Relaxed crystal structures

MnFeAs (P-62m), relaxed in PBE:
{"group": "P-62m", "cell": {"a": 6.366, "c": 3.335}, "sites": [["Fe", "3f", 0.2602, 0, 0], ["Mn", "3g", 0.5997, 0, 0.5], ["As", "2c", "1/3", "2/3", 0], ["As", "1b", 0, 0, 0.5]]}
